Relaxed crystal structures

NaPtIn2 (Cmcm), relaxed in r2SCAN:
{"group": "Cmcm", "cell": {"a": 4.263, "b": 10.373, "c": 7.956}, "sites": [["Na", "4c", 0, 0.0655, 0.25], ["Pt", "4c", 0, 0.7826, 0.25], ["In", "8f", 0, 0.3563, 0.05]]}

NaIrIn2 (Cmcm), relaxed in r2SCAN:
{"group": "Cmcm", "cell": {"a": 4.169, "b": 10.876, "c": 7.652}, "sites": [["Na", "4c", 0, 0.0606, 0.25], ["Ir", "4c", 0, 0.7802, 0.25], ["In", "8f", 0, 0.358, 0.0468]]}

KPtIn2 (Cmcm), relaxed in r2SCAN:
{"group": "Cmcm", "cell": {"a": 4.499, "b": 11.975, "c": 7.883}, "sites": [["K", "4c", 0, 0.0497, 0.25], ["Pt", "4c", 0, 0.7811, 0.25], ["In", "8f", 0, 0.3322, 0.0553]]}

LiPtIn2 (Cmcm), relaxed in r2SCAN:
{"group": "Cmcm", "cell": {"a": 4.002, "b": 9.95, "c": 8.17}, "sites": [["Li", "4c", 0, 0.0631, 0.25], ["Pt", "4c", 0, 0.7739, 0.25], ["In", "8f", 0, 0.3609, 0.05]]}

MgIrIn2 (Cmcm), relaxed in r2SCAN:
{"group": "Cmcm", "cell": {"a": 4.049, "b": 9.657, "c": 8.297}, "sites": [["Mg", "4c", 0, 0.058, 0.25], ["Ir", "4c", 0, 0.7663, 0.25], ["In", "8f", 0, 0.3565, 0.0547]]}

LiIrIn2 (Cmcm), relaxed in r2SCAN:
{"group": "Cmcm", "cell": {"a": 3.889, "b": 10.492, "c": 7.818}, "sites": [["Li", "4c", 0, 0.0587, 0.25], ["Ir", "4c", 0, 0.7714, 0.25], ["In", "8f", 0, 0.3644, 0.0458]]}

LiAuIn2 (Cmcm), relaxed in r2SCAN:
{"group": "Cmcm", "cell": {"a": 4.381, "b": 9.91, "c": 7.966}, "sites": [["Li", "4c", 0, 0.0718, 0.25], ["Au", "4c", 0, 0.7854, 0.25], ["In", "8f", 0, 0.3613, 0.052]]}

KAu2In (Cmcm), relaxed in r2SCAN:
{"group": "Cmcm", "cell": {"a": 4.858, "b": 11.481, "c": 7.097}, "sites": [["K", "4c", 0, 0.0696, 0.25], ["In", "4c", 0, 0.7733, 0.25], ["Au", "8f", 0, 0.3798, 0.0573]]}

KIrIn2 (Cmcm), relaxed in r2SCAN:
{"group": "Cmcm", "cell": {"a": 4.358, "b": 12.753, "c": 7.699}, "sites": [["K", "4c", 0, 0.0456, 0.25], ["Ir", "4c", 0, 0.778, 0.25], ["In", "8f", 0, 0.3313, 0.0528]]}
